Relaxed surfaces of MoRh (Pmma)

Miller indices refer to the conventional cell with roughly a = 4.4 Å, b = 2.7 Å, c = 4.8 Å. A slab's termination, or an adsorbate's site, needn't be the most stable one. Unless it was free, the lattice is the bulk crystal's, which may come from another functional.

A (100) slab with CO added as an adsorbate (CMo8ORh8), relaxed in RPBE with the first 8 atoms held:
18
Lattice="-5.5322 0 0 -2.7661 -4.8586 0 0 0 21.2574" pbc="T T F"
Rh -4.149 -1.585 6.049
Rh -1.383 -1.585 6.049
Mo -5.532 -4.049 6.19
Mo -2.766 -4.049 6.19
Mo -5.532 -0.824 8.171
Mo -2.766 -0.824 8.171
Rh -6.915 -3.294 8.301
Rh -4.149 -3.294 8.301
Rh -4.153 -1.572 10.45
Rh -1.38 -1.572 10.45
Mo -5.532 -4.024 10.578
Mo -2.766 -4.034 10.574
Mo -5.532 -0.802 12.541
Mo -2.766 -0.791 12.62
Rh -6.923 -3.23 12.733
Rh -4.141 -3.23 12.733
C -5.532 -4.225 14.183
O -5.531 -3.794 15.296

A (100) slab with CO added as an adsorbate (CMo8ORh8), relaxed in RPBE with the first 8 atoms held:
18
Lattice="-5.5322 0 0 -2.7661 -4.8586 0 0 0 21.2574" pbc="T T F"
Rh -4.149 -1.585 6.049
Rh -1.383 -1.585 6.049
Mo -5.532 -4.049 6.19
Mo -2.766 -4.049 6.19
Mo -5.532 -0.824 8.171
Mo -2.766 -0.824 8.171
Rh -6.915 -3.294 8.301
Rh -4.149 -3.294 8.301
Rh -4.149 -1.573 10.461
Rh -1.383 -1.595 10.482
Mo -5.525 -4.042 10.566
Mo -2.773 -4.042 10.566
Mo -5.521 -0.787 12.562
Mo -2.777 -0.788 12.562
Rh -4.149 -3.286 12.693
Rh -6.915 -3.19 12.889
C -6.913 -3.237 14.763
O -6.916 -3.279 15.926
